Relaxed point defects in HoBiBa2O6 (R-3)

Each is one defect in a periodic cell, named by the atoms that it adds and removes. Nearby atoms may have rearranged, and its site needn't be the most stable one. Unless it was free, the lattice is the bulk crystal's, which may come from another functional.

One O vacancy (Ba12Bi6Ho6O35, charge +2), loosely relaxed in r2SCAN:
59
Lattice="0 3.5065 9.8595 0 10.5194 0 -9.1101 5.2597 0" pbc="T T T"
O -7.632 9.22 1.08
O -4.544 4.224 1.222
O -1.374 4.339 1.186
Ba -5.944 6.985 1.224
O -3.141 7.07 1.241
Ba -0.036 7.064 1.227
Ba -3.187 12.27 1.228
O -1.461 9.616 1.316
O -4.473 9.774 1.304
O -6.295 12.313 1.265
O -7.525 15.132 1.343
Bi -9.081 8.848 2.516
Bi -3.032 8.778 2.477
Bi -6.091 14.042 2.475
O -1.521 2.637 3.508
O -7.745 7.565 3.454
O -1.612 7.735 3.629
O -4.64 13.023 3.639
O -5.834 5.203 3.702
Ba -3.094 5.283 3.729
O -4.594 8.034 3.685
O -2.884 10.442 3.743
O -8.824 10.479 3.683
O -7.624 13.33 3.71
Ba -0.028 10.425 3.796
Ba -5.975 10.579 3.765
Ho -6.091 7.005 4.92
Ho 0.001 7.026 4.939
Ho -3.028 12.264 4.942
Ba -0.016 3.525 6.224
O -1.474 5.93 6.154
O -4.463 6.25 6.194
O -6.343 8.822 6.179
Ba -3.087 8.761 6.164
O -0.258 8.81 6.187
O -4.526 11.218 6.156
O -7.487 11.562 6.231
O -1.385 11.587 6.235
Ba -6.043 14.036 6.169
O -3.158 14.066 6.203
O -7.57 16.473 6.161
Bi -3.032 5.269 7.407
Bi -6.088 10.533 7.411
Bi -0.003 10.518 7.395
O -2.882 7.016 8.548
Ba -0.02 7.077 8.516
Ba -6.022 6.985 8.598
O -4.674 9.502 8.58
O -5.819 12.248 8.586
Ba -3.068 12.284 8.621
O -7.713 14.77 8.585
O -4.593 15.072 8.635
O -8.878 17.506 8.62
O -1.602 4.371 8.702
O -7.666 9.905 8.699
O -1.542 9.862 8.652
Ho -3.035 8.764 9.842
Ho -9.085 19.186 9.797
Ho -6.097 14.003 9.855

One O vacancy (Ba12Bi6Ho6O35, charge +1, atomic moments summing to 0.9 μB), loosely relaxed in r2SCAN:
59
Lattice="0 3.5065 9.8595 0 10.5194 0 -9.1101 5.2597 0" pbc="T T T"
O -7.527 9.384 1.14
O -4.54 4.216 1.22
O -1.434 4.569 1.248
Ba -5.977 7.03 1.244
Ba -0.027 6.976 1.231
O -3.214 7.128 1.191
Ba -3.168 12.288 1.243
O -6.317 12.36 1.215
O -1.449 9.599 1.298
O -4.444 9.835 1.315
O -7.515 15.187 1.371
Bi -0.012 3.458 2.422
Bi -3.023 8.786 2.472
Bi -6.092 14.044 2.467
O -7.705 7.604 3.616
O -1.615 7.696 3.596
O -8.859 10.393 3.645
O -4.685 12.959 3.62
O -1.623 2.788 3.689
O -5.798 5.172 3.73
Ba -3.034 5.239 3.69
O -4.586 8.062 3.694
O -2.814 10.441 3.737
Ba -6.053 10.509 3.714
O -7.638 13.319 3.693
Ba -0.003 10.435 3.792
Ho -6.068 6.994 4.935
Ho -0.003 6.967 4.897
Ho -3.061 12.251 4.947
Ba -0.024 3.479 6.096
O -1.471 5.893 6.134
O -4.554 11.164 6.136
O -4.437 6.273 6.231
O -6.369 8.787 6.227
Ba -3.074 8.765 6.156
O -0.26 8.776 6.17
O -7.509 11.545 6.231
O -1.392 11.563 6.228
Ba -6.059 14.01 6.161
O -7.553 16.422 6.151
O -3.226 14.032 6.26
Bi -3.016 5.265 7.413
Bi -6.101 10.524 7.41
Bi -0.001 10.501 7.378
Ba -0.005 7.08 8.528
Ba -6.016 6.984 8.598
O -2.816 7.021 8.553
O -4.7 9.488 8.573
O -1.554 9.873 8.629
O -5.79 12.266 8.556
Ba -3.05 12.292 8.617
O -7.708 14.742 8.55
O -8.844 17.491 8.602
O -1.599 4.359 8.71
O -4.566 15.123 8.668
O -7.655 9.962 8.757
Ho -3.045 8.782 9.836
Ho -6.078 14.024 9.842
Ho -9.073 19.176 9.783

One Ba vacancy (Ba11Bi6Ho6O36, charge -2), loosely relaxed in r2SCAN:
59
Lattice="0 3.5065 9.8595 0 10.5194 0 -9.1101 5.2597 0" pbc="T T T"
Ho -3.033 5.262 0.002
Ho -0.001 10.519 0.081
O -0.249 1.904 1.14
O -1.547 9.378 1.132
O -7.344 15.041 1.147
O -7.534 9.463 1.237
Ba -9.099 12.285 1.241
O -6.259 12.315 1.236
O -4.44 4.138 1.263
O -1.367 4.605 1.271
Ba -6.102 7.028 1.271
O -3.329 7.041 1.262
O -4.442 9.785 1.25
Ba -3.034 12.251 1.265
Bi -0.002 3.512 2.468
Bi -3.042 8.763 2.467
Bi -6.065 14.029 2.466
O -1.609 2.908 3.674
O -5.78 5.204 3.672
Ba -3.029 5.261 3.689
O -1.708 7.668 3.657
O -7.647 7.891 3.66
O -4.631 8.052 3.672
O -8.913 10.51 3.664
Ba -6.076 10.521 3.691
O -3.004 10.462 3.673
O -4.643 12.998 3.651
O -7.536 13.201 3.686
Ho -6.135 6.975 4.905
Ho -0.005 7.089 4.898
Ho -2.974 12.241 4.904
Ba -3.045 8.777 6.117
Ba -6.076 14.019 6.112
O -1.439 5.911 6.156
O -4.396 6.323 6.174
Ba -9.109 8.768 6.157
O -6.292 8.801 6.183
O -4.502 11.2 6.174
O -7.472 11.56 6.198
O -3.287 14.068 6.166
O -0.258 8.739 6.326
O -1.438 11.629 6.332
O -7.44 16.464 6.325
Bi -3.026 5.257 7.378
Bi -6.082 10.514 7.389
Bi -0.003 10.532 7.392
O -1.641 4.201 8.573
Ba -6.084 7.012 8.628
O -2.789 6.97 8.591
O -4.697 9.469 8.585
O -7.667 9.843 8.607
O -5.858 12.225 8.597
Ba -9.102 12.277 8.631
Ba -3.021 12.275 8.625
O -7.752 14.742 8.632
O -4.608 15.112 8.601
O -8.872 17.494 8.642
O -1.579 9.886 8.656
Ho -6.078 14.028 9.85

One Ho vacancy (Ba12Bi6Ho5O36, charge -3), loosely relaxed in r2SCAN:
59
Lattice="0 3.5065 9.8595 0 10.5194 0 -9.1101 5.2597 0" pbc="T T T"
Ho -3.027 5.26 0.015
Ba -6.266 6.942 1.149
Ba -2.868 12.153 1.142
Ba -9.092 12.474 1.124
O -0.212 1.898 1.279
O -4.4 4.065 1.265
O -1.331 4.693 1.303
O -3.406 7.032 1.277
O -7.475 9.414 1.271
O -1.55 9.406 1.271
O -4.433 9.873 1.294
O -6.353 12.278 1.275
O -7.376 15.009 1.294
Bi -3.079 8.749 2.473
Bi -9.103 8.807 2.488
Bi -6.032 13.996 2.473
Ba -0.002 10.524 3.377
O -7.727 7.679 3.646
O -1.621 2.897 3.678
O -5.77 5.205 3.692
Ba -3.024 5.258 3.69
O -1.686 7.657 3.658
O -4.631 8.149 3.734
O -8.807 10.471 3.715
Ba -6.066 10.507 3.679
O -2.776 10.467 3.696
O -4.728 12.924 3.704
O -7.65 13.385 3.714
Ho -6.109 7.01 4.931
Ho 0 7.013 4.931
Ho -2.999 12.274 4.929
O -1.457 5.898 6.149
O -0.305 8.813 6.148
O -4.478 11.137 6.125
O -4.38 6.361 6.156
O -6.331 8.818 6.165
Ba -3.043 8.777 6.18
O -7.425 11.626 6.205
O -1.383 11.605 6.218
Ba -6.086 14.025 6.173
O -3.338 14.079 6.169
O -7.487 16.385 6.181
Ba -9.106 8.76 6.485
Bi -3.078 5.289 7.389
Bi -6.029 10.536 7.387
Bi -0.004 10.477 7.374
O -1.734 4.276 8.567
O -2.755 7.007 8.586
O -4.673 9.413 8.566
O -7.557 9.877 8.591
O -1.633 9.872 8.593
O -5.702 12.251 8.586
O -7.778 14.591 8.56
O -4.711 15.219 8.595
O -8.894 17.387 8.581
Ba -0.014 6.812 8.736
Ba -6.239 7.131 8.721
Ba -2.844 12.343 8.715
Ho -6.082 14.024 9.848

One Ho vacancy (Ba12Bi6Ho5O36, charge -2, atomic moments summing to 0.9 μB), loosely relaxed in r2SCAN:
59
Lattice="0 3.5065 9.8595 0 10.5194 0 -9.1101 5.2597 0" pbc="T T T"
Ho -3.031 5.256 0.013
Ba -2.871 12.154 1.132
Ba -9.092 12.458 1.146
Ba -6.246 6.931 1.157
O -0.215 1.902 1.27
O -4.412 4.072 1.263
O -1.336 4.675 1.303
O -3.4 7.032 1.277
O -7.484 9.408 1.255
O -1.557 9.426 1.269
O -4.436 9.866 1.304
O -6.357 12.28 1.274
O -7.378 15.003 1.291
Bi -3.081 8.742 2.48
Bi -9.095 8.817 2.495
Bi -6.032 13.993 2.481
Ba -9.1 15.775 3.39
O -7.718 7.674 3.625
O -1.678 7.661 3.648
O -1.61 2.875 3.661
O -5.782 5.207 3.693
Ba -3.027 5.252 3.695
O -4.63 8.146 3.744
O -8.804 10.472 3.718
Ba -6.069 10.52 3.682
O -2.768 10.462 3.696
O -4.715 12.93 3.699
O -7.646 13.376 3.714
Ho -6.111 7.005 4.933
Ho 0.001 7.013 4.931
Ho -2.997 12.28 4.928
O -1.462 5.908 6.149
O -0.306 8.812 6.145
O -4.481 11.139 6.117
O -4.393 6.355 6.163
O -6.341 8.822 6.166
Ba -3.04 8.765 6.179
O -7.432 11.623 6.216
O -1.391 11.611 6.237
Ba -6.082 14.033 6.167
O -3.326 14.078 6.168
O -7.499 16.408 6.199
Ba -0.009 3.509 6.472
Bi -3.076 5.292 7.381
Bi -6.027 10.542 7.381
Bi -0.013 10.468 7.367
O -1.73 4.281 8.571
O -2.751 7.004 8.588
O -4.672 9.419 8.556
O -7.551 9.858 8.592
O -1.624 9.878 8.608
O -5.71 12.251 8.585
O -7.773 14.61 8.559
O -4.697 15.213 8.598
O -8.892 17.383 8.591
Ba -0.015 6.825 8.717
Ba -6.236 7.132 8.73
Ba -2.864 12.353 8.703
Ho -6.077 14.028 9.848

One Bi vacancy (Ba12Bi5Ho6O36, charge -5), relaxed in r2SCAN:
59
Lattice="0 3.5065 9.8595 0 10.5194 0 -9.1101 5.2597 0" pbc="T T T"
Ho -0.004 0.075 0.04
Ho -3.102 5.216 0.007
Ho -6.003 10.478 0.004
Ba -9.107 12.262 0.692
Ba -6.068 7.003 1.222
O -1.453 9.362 1.182
O -6.377 12.307 1.249
Ba -3.045 12.284 1.225
O -7.403 15.15 1.249
O -0.346 1.853 1.273
O -4.473 4.094 1.322
O -1.38 4.61 1.298
O -3.346 7.038 1.276
O -7.459 9.343 1.251
O -4.347 9.913 1.347
Bi 0.001 3.506 2.461
Bi -2.988 8.774 2.462
Bi -6.12 14.019 2.463
O -5.762 5.234 3.65
O -7.727 7.663 3.625
O -4.634 8.179 3.604
O -4.761 12.878 3.579
O -1.65 2.93 3.672
Ba -3.04 5.271 3.702
O -1.705 7.643 3.676
O -8.763 10.418 3.652
Ba -6.064 10.507 3.699
O -2.73 10.487 3.674
O -7.655 13.43 3.741
Ba -0.002 10.53 4.231
Ho -6.007 7.057 4.918
Ho -9.104 12.198 4.884
Ho -3.104 12.314 4.921
O -1.41 5.755 6.128
O -0.205 8.609 6.106
O -1.554 11.654 6.13
O -3.461 14.125 6.137
O -7.365 16.562 6.11
O -4.285 6.447 6.162
O -6.392 8.855 6.16
O -4.485 11.087 6.156
O -7.392 11.63 6.207
Ba -9.108 8.452 6.32
Ba -2.751 8.938 6.297
Ba -6.36 14.18 6.3
Bi -3.035 5.258 7.373
Bi -6.073 10.52 7.41
Ba -6.356 6.841 8.487
Ba -0.002 7.326 8.463
Ba -2.75 12.119 8.483
O -1.716 4.148 8.576
O -2.718 6.923 8.625
O -4.825 9.331 8.623
O -5.646 12.173 8.646
O -4.622 15.21 8.628
O -1.744 9.737 8.673
O -7.698 10.027 8.656
O -7.554 14.644 8.653
O -8.901 17.689 8.677

One Bi vacancy (Ba12Bi5Ho6O36, charge -4, atomic moments summing to 1 μB), loosely relaxed in r2SCAN:
59
Lattice="0 3.5065 9.8595 0 10.5194 0 -9.1101 5.2597 0" pbc="T T T"
Ho -0.015 0.072 0.037
Ho -3.098 5.216 0.007
Ho -6.006 10.477 0.005
Ba -0.014 6.983 0.719
Ba -6.067 6.986 1.223
O -7.476 9.351 1.249
O -1.463 9.359 1.167
O -6.376 12.3 1.25
Ba -3.056 12.286 1.225
O -7.414 15.106 1.209
O -0.338 1.839 1.257
O -4.478 4.112 1.321
O -1.377 4.592 1.298
O -3.322 7.035 1.285
O -4.366 9.902 1.348
Bi 0 3.506 2.461
Bi -2.984 8.775 2.466
Bi -6.124 14.017 2.459
O -5.788 5.236 3.641
O -7.731 7.68 3.625
O -4.63 8.162 3.604
O -4.741 12.89 3.577
O -1.632 2.922 3.675
Ba -3.042 5.286 3.7
O -1.696 7.686 3.715
O -8.771 10.432 3.667
Ba -6.053 10.507 3.7
O -2.731 10.493 3.674
O -7.646 13.432 3.755
Ba -9.095 15.808 4.204
Ho -6.01 7.057 4.917
Ho -9.093 12.2 4.886
Ho -3.102 12.316 4.919
O -1.41 5.8 6.143
O -0.172 8.643 6.142
O -1.535 11.656 6.135
O -3.438 14.133 6.127
O -7.376 16.58 6.127
O -4.295 6.435 6.164
O -6.376 8.86 6.151
O -4.482 11.111 6.167
O -7.404 11.63 6.218
Ba -9.105 8.505 6.276
Ba -2.787 8.931 6.301
Ba -6.34 14.182 6.292
Bi -3.034 5.26 7.378
Bi -6.074 10.519 7.407
Ba -6.319 6.849 8.484
Ba -0.003 7.277 8.506
Ba -2.769 12.116 8.493
O -1.704 4.148 8.565
O -2.733 6.919 8.633
O -4.815 9.344 8.621
O -7.699 9.981 8.64
O -4.625 15.187 8.618
O -8.935 17.654 8.639
O -1.733 9.721 8.657
O -5.668 12.165 8.657
O -7.572 14.643 8.65

One interstitial O atom (Ba12Bi6Ho6O37, charge -2), loosely relaxed in r2SCAN:
61
Lattice="0 3.5065 9.8595 0 10.5194 0 -9.1101 5.2597 0" pbc="T T T"
Ho -5.989 10.479 0.041
Ho -9.102 15.751 0.001
Ho -3.01 5.498 0.207
O -3.895 7.496 0.632
O -1.303 4.172 0.994
O -7.398 14.888 1.114
O -1.38 9.34 1.222
Ba -8.938 12.251 1.229
Ba -6.229 6.944 1.275
O -7.472 9.402 1.274
O -4.349 9.955 1.328
Ba -3.005 12.279 1.267
O -0.082 1.621 1.448
O -4.433 4.238 1.355
O -6.101 12.261 1.355
O -2.171 6.515 2.035
Bi -3.007 8.544 2.337
Bi 0.001 3.491 2.459
Bi -6.048 14.019 2.48
O -5.997 5.25 3.619
O -4.626 7.979 3.602
O -8.893 10.505 3.6
O -2.916 10.528 3.551
O -7.666 13.349 3.646
O -1.587 2.854 3.7
Ba -0.097 10.449 3.69
Ba -5.944 10.465 3.671
O -7.75 7.817 3.771
O -4.713 13.109 3.83
Ba -3.106 5.155 3.883
O -1.628 8.161 4.012
Ho -6.08 6.999 4.929
Ho -0.008 7.006 4.898
Ho -3.016 12.2 4.907
O -4.402 6.222 6.13
Ba -9.081 8.769 6.128
O -1.322 11.418 6.087
O -7.402 11.452 6.084
O -1.408 5.893 6.196
O -6.282 8.755 6.213
Ba -3.018 8.773 6.226
O -4.45 11.152 6.192
Ba -6.075 13.982 6.186
O -7.469 16.392 6.21
O -3.15 14.025 6.282
O -0.037 8.682 6.379
Bi -3.016 5.293 7.432
Bi -6.056 10.495 7.399
Bi -9.067 15.769 7.42
O -8.912 17.603 8.436
O -2.89 7.07 8.527
O -4.727 9.363 8.543
O -5.919 12.324 8.457
Ba -5.996 7.006 8.63
Ba -0.005 7.026 8.615
O -7.674 9.901 8.625
O -1.561 9.914 8.641
Ba -2.998 12.349 8.555
O -4.624 15.112 8.588
O -1.655 4.344 8.731
O -7.695 14.871 8.744

One interstitial O atom (Ba12Bi6Ho6O37, charge -1, atomic moments summing to 0.9 μB), loosely relaxed in r2SCAN:
61
Lattice="0 3.5065 9.8595 0 10.5194 0 -9.1101 5.2597 0" pbc="T T T"
Ho -6.004 10.486 0.032
Ho -9.099 15.755 0.007
Ho -3.013 5.378 0.113
O -3.766 7.415 0.731
O -1.303 4.19 1.005
O -7.41 14.889 1.131
O -1.404 9.344 1.225
Ba -8.949 12.259 1.216
O -4.44 4.21 1.334
Ba -6.216 6.946 1.274
O -7.474 9.403 1.279
O -4.357 9.909 1.303
Ba -3.007 12.284 1.255
O -6.12 12.249 1.364
O -0.066 1.624 1.453
O -2.31 6.575 1.909
Bi -3.007 8.684 2.422
Bi -9.108 8.75 2.46
Bi -6.049 14.016 2.481
O -8.977 10.552 3.549
O -5.988 5.266 3.604
O -4.608 8.006 3.611
O -2.901 10.551 3.554
O -1.585 2.855 3.697
Ba -5.994 10.484 3.684
Ba -0.042 10.465 3.714
O -7.652 13.344 3.665
O -7.74 7.853 3.785
O -4.702 13.119 3.826
Ba -3.098 5.157 3.87
O -1.625 8.112 3.962
Ho -6.072 7.005 4.934
Ho -3.016 12.224 4.925
Ho -9.107 12.269 4.917
O -4.394 6.21 6.121
Ba -9.084 8.763 6.146
O -1.325 11.425 6.092
O -7.407 11.451 6.097
O -1.419 5.895 6.192
O -6.275 8.752 6.224
Ba -3.015 8.768 6.225
O -4.453 11.152 6.189
Ba -6.071 13.983 6.19
O -7.473 16.395 6.2
O -3.152 14.018 6.286
O -0.055 8.69 6.364
Bi -3.016 5.284 7.429
Bi -6.051 10.49 7.401
Bi -9.068 15.765 7.413
O -2.884 7.064 8.523
O -5.874 12.285 8.507
O -8.926 17.588 8.455
Ba -6.016 7.001 8.627
O -4.719 9.377 8.558
O -7.66 9.888 8.633
O -1.565 9.897 8.626
Ba -9.103 12.274 8.613
Ba -2.979 12.343 8.558
O -4.618 15.116 8.597
O -1.649 4.343 8.725
O -7.7 14.859 8.736

One interstitial Ba atom (Ba13Bi6Ho6O36, charge +2), loosely relaxed in r2SCAN:
61
Lattice="0 3.5065 9.8595 0 10.5194 0 -9.1101 5.2597 0" pbc="T T T"
Ba -1.025 7.569 0.411
O -0.195 1.922 1.084
O -3.393 7.2 1.07
O -5.913 12.413 1.141
O -1.24 4.785 1.247
Ba -6.112 7.003 1.234
Ba -3.105 12.245 1.196
O -4.533 9.843 1.34
O -1.669 9.834 1.286
O -7.578 14.884 1.265
O -4.454 4.365 1.37
O -7.416 9.389 1.419
Ba -8.142 11.691 2.027
Bi -0.039 3.431 2.482
Bi -3.124 8.805 2.471
Bi -6.01 14.08 2.471
O -1.732 2.775 3.448
O -1.505 7.703 3.372
Ba -0.053 10.429 3.649
O -5.895 5.216 3.697
Ba -3.032 5.289 3.684
O -7.842 7.566 3.666
O -4.598 7.955 3.672
O -4.693 12.997 3.68
O -2.977 10.353 3.847
O -7.519 13.317 3.813
O -8.917 10.277 3.922
Ba -5.827 10.404 3.925
Ho -6.133 6.981 4.934
Ho -3.011 12.294 4.875
Ho -0.035 7.011 5.019
O -1.285 11.58 5.998
O -6.27 8.849 6.108
O -0.18 8.827 6.129
Ba -6.056 14.002 6.064
O -3.165 14.12 6.093
Ba -0.042 3.541 6.184
O -1.548 6.109 6.208
O -4.472 6.313 6.218
Ba -3.105 8.74 6.181
O -4.52 11.291 6.24
O -7.501 11.565 6.245
O -7.431 16.388 6.287
Bi -0.026 10.536 7.285
Bi -3.08 5.287 7.365
Bi -6.12 10.504 7.402
O -1.818 9.835 8.277
Ba -3.273 12.451 8.369
O -9.05 17.622 8.409
O -1.676 4.266 8.525
O -4.655 14.933 8.465
Ba -6.149 6.966 8.608
Ba -0.041 7.054 8.639
O -4.778 9.407 8.566
O -7.682 9.811 8.573
O -5.966 12.203 8.636
O -2.937 6.896 8.708
O -7.957 14.875 8.843
Ho -0.027 3.623 9.818
Ho -3.135 8.718 9.807
Ho -6.064 14.001 9.798

One interstitial Ho atom (Ba12Bi6Ho7O36, charge +3), loosely relaxed in r2SCAN:
61
Lattice="0 3.5065 9.8595 0 10.5194 0 -9.1101 5.2597 0" pbc="T T T"
Ho -1.425 7.398 0.546
O -3.466 7.257 0.943
O -0.235 1.923 1.097
O -1.715 9.548 1.068
O -5.893 12.469 1.082
O -1.264 5.012 1.221
Ba -6.144 7.012 1.235
Ba -3.085 12.227 1.219
O -7.469 9.482 1.312
O -4.437 4.416 1.446
O -7.523 15.001 1.382
O -4.572 9.895 1.493
Ba -8.184 11.936 1.727
Bi -0.013 3.536 2.433
Bi -3.132 8.825 2.505
Bi -5.972 14.091 2.524
O -1.437 7.622 3.064
O -1.636 2.832 3.516
O -7.756 7.661 3.583
O -4.625 12.949 3.622
Ba -3.03 5.299 3.693
O -4.498 7.908 3.735
Ba -9.063 15.77 3.702
O -5.917 5.165 3.841
O -8.832 10.402 3.801
O -2.753 10.363 3.836
O -7.476 13.229 3.784
Ba -5.965 10.475 3.864
Ho -3.005 12.299 4.885
Ho -6.118 7.01 4.957
Ho -0.019 7.04 4.953
O -6.27 8.913 6.025
O -3.217 14.158 6.027
O -1.612 6.166 6.099
Ba -9.1 8.818 6.114
O -0.26 8.91 6.062
Ba -6.086 14.028 6.125
Ba -3.117 8.774 6.206
O -4.565 11.321 6.193
O -4.542 6.339 6.349
O -7.589 11.581 6.319
O -1.39 11.676 6.276
O -7.593 16.637 6.32
Bi -3.046 5.269 7.343
Bi -6.125 10.493 7.389
Bi -0.042 10.516 7.385
Ba -3.208 12.453 8.308
O -1.548 4.215 8.391
O -4.744 9.327 8.462
O -1.752 9.832 8.519
O -4.543 14.873 8.513
Ba -6.179 6.96 8.597
Ba -0.012 6.991 8.627
O -7.637 9.63 8.554
O -7.763 14.715 8.596
O -5.93 12.104 8.716
O -2.859 6.814 8.753
O -0.035 11.973 8.973
Ho -0.029 3.534 9.839
Ho -3.206 8.62 9.774
Ho -6.003 13.96 9.784

One interstitial Ho atom (Ba12Bi6Ho7O36, charge +2, atomic moments summing to 1 μB), loosely relaxed in r2SCAN:
61
Lattice="0 3.5065 9.8595 0 10.5194 0 -9.1101 5.2597 0" pbc="T T T"
Ho -1.433 7.381 0.503
O -3.489 7.3 0.919
O -0.223 1.824 1.068
O -1.339 5.231 1.111
O -1.699 9.552 1.081
O -5.914 12.475 1.073
Ba -6.155 7.016 1.241
Ba -3.066 12.229 1.238
O -7.363 9.503 1.324
O -4.413 4.38 1.449
O -7.5 15.008 1.373
O -4.535 9.942 1.495
Ba -8.219 11.894 1.768
Bi 0.001 3.492 2.458
Bi -3.129 8.823 2.497
Bi -5.975 14.079 2.521
O -1.451 7.632 3.094
O -1.703 2.79 3.566
O -7.726 7.591 3.609
O -4.665 12.9 3.626
Ba -2.999 5.288 3.67
O -4.506 7.911 3.726
Ba -9.081 15.766 3.68
O -5.854 5.146 3.847
Ba -5.971 10.446 3.849
O -7.5 13.277 3.791
O -2.761 10.344 3.853
O -8.777 10.445 3.89
Ho -3.022 12.288 4.897
Ho -6.108 6.993 4.96
Ho -0.013 7.048 4.971
O -6.291 8.913 6.018
O -3.262 14.161 6.032
O -1.62 6.158 6.088
Ba -9.098 8.819 6.086
O -0.294 8.918 6.063
Ba -6.085 14.03 6.13
Ba -3.123 8.772 6.197
O -4.57 11.302 6.204
O -1.367 11.708 6.258
O -7.565 16.592 6.323
O -4.532 6.37 6.382
O -7.586 11.629 6.364
Bi -3.04 5.275 7.345
Bi -6.13 10.495 7.387
Bi -0.05 10.514 7.373
Ba -3.217 12.467 8.302
O -1.541 4.189 8.357
O -1.833 9.904 8.444
O -4.778 9.307 8.456
O -7.643 9.634 8.543
O -4.529 14.903 8.526
Ba -6.189 6.942 8.603
O -7.78 14.691 8.592
O -5.907 12.106 8.717
Ba -9.107 12.244 8.668
O -2.803 6.814 8.764
O -0.002 11.953 8.957
Ho -3.219 8.631 9.76
Ho -5.998 13.972 9.789
Ho -0.025 14.025 9.824

One interstitial Bi atom (Ba12Bi7Ho6O36, charge +3), loosely relaxed in r2SCAN:
61
Lattice="0 3.5065 9.8595 0 10.5194 0 -9.1101 5.2597 0" pbc="T T T"
Bi -1.162 7.551 0.347
O -3.249 7.274 0.933
O -1.693 9.593 1.052
O -5.905 12.432 1.14
O -0.218 1.86 1.156
O -1.263 4.761 1.241
Ba -6.095 7.005 1.228
Ba -3.104 12.251 1.212
O -7.543 14.94 1.289
O -4.448 4.398 1.409
O -7.441 9.397 1.374
O -4.525 9.83 1.364
Ba -8.194 11.761 1.961
Bi -0.024 3.448 2.482
Bi -3.107 8.806 2.48
Bi -6.006 14.086 2.494
O -1.503 7.714 3.34
O -1.692 2.805 3.5
O -4.566 7.925 3.646
O -5.899 5.201 3.749
Ba -3.016 5.271 3.724
O -7.801 7.596 3.653
O -2.86 10.405 3.748
Ba -0.004 10.457 3.661
O -4.68 12.985 3.673
O -7.523 13.327 3.825
O -8.88 10.307 3.903
Ba -5.875 10.424 3.892
Ho -6.114 6.995 4.94
Ho -3.005 12.297 4.873
Ho -0.02 7.013 5.017
O -1.293 11.573 6.047
O -6.248 8.871 6.08
Ba -6.045 14.011 6.074
O -3.188 14.129 6.086
Ba -0.022 3.549 6.159
O -1.559 6.09 6.155
Ba -3.109 8.758 6.199
O -0.26 8.805 6.194
O -4.513 11.277 6.209
O -4.476 6.34 6.252
O -7.509 11.57 6.271
O -7.459 16.479 6.328
Bi -0.018 10.522 7.298
Bi -3.062 5.297 7.358
Bi -6.1 10.501 7.396
Ba -3.28 12.517 8.328
O -1.829 9.996 8.424
O -1.63 4.306 8.507
O -7.656 9.734 8.547
O -4.632 14.961 8.494
Ba -6.125 6.97 8.627
O -4.758 9.393 8.557
O -0.151 12.242 8.592
O -2.892 6.92 8.679
Ba -0.006 7.006 8.65
O -5.971 12.192 8.65
O -7.945 14.863 8.806
Ho -0.003 3.613 9.824
Ho -3.137 8.674 9.826
Ho -6.057 14.002 9.81

One interstitial Bi atom (Ba12Bi7Ho6O36, charge +2, atomic moments summing to 1 μB), loosely relaxed in r2SCAN:
61
Lattice="0 3.5065 9.8595 0 10.5194 0 -9.1101 5.2597 0" pbc="T T T"
Bi -1.156 7.543 0.28
O -3.262 7.27 0.961
O -0.225 1.885 1.143
O -1.677 9.586 1.069
O -1.256 4.759 1.227
Ba -6.087 6.994 1.23
Ba -3.101 12.26 1.207
O -5.902 12.431 1.151
O -7.525 14.968 1.291
O -4.437 4.382 1.421
O -7.397 9.383 1.436
O -4.497 9.855 1.391
Ba -8.214 11.756 1.941
Bi -0.023 3.443 2.489
Bi -3.085 8.795 2.479
Bi -6.006 14.082 2.494
O -1.498 7.677 3.334
O -1.735 2.827 3.462
O -4.555 7.938 3.648
O -5.863 5.199 3.747
Ba -3.01 5.281 3.712
O -7.824 7.555 3.662
Ba -0.013 10.432 3.682
O -4.696 12.969 3.675
O -2.839 10.391 3.762
O -7.523 13.33 3.815
O -8.864 10.283 3.903
Ba -5.864 10.425 3.877
Ho -6.107 7.001 4.932
Ho -2.997 12.296 4.868
Ho -0.016 6.989 5
O -1.272 11.661 5.987
O -1.535 6.036 6.149
O -0.348 8.772 6.082
O -6.276 8.883 6.068
Ba -6.038 14.012 6.069
O -3.223 14.139 6.079
Ba -0.027 3.537 6.18
O -4.439 6.38 6.24
Ba -3.098 8.775 6.196
O -4.503 11.263 6.219
O -7.489 11.605 6.278
O -7.354 16.443 6.311
Bi -9.109 15.759 7.263
Bi -3.062 5.308 7.355
Bi -6.104 10.499 7.398
Ba -3.266 12.539 8.314
O -1.989 10.056 8.434
O -1.655 4.31 8.525
O -7.688 9.768 8.537
O -4.643 14.987 8.491
Ba -6.161 6.935 8.625
O -4.829 9.341 8.584
O -0.167 12.307 8.621
O -2.862 6.935 8.67
O -5.944 12.174 8.671
Ba -9.105 12.286 8.654
O -7.921 14.802 8.963
Ho -0.007 3.62 9.835
Ho -3.15 8.683 9.822
Ho -6.048 13.992 9.823
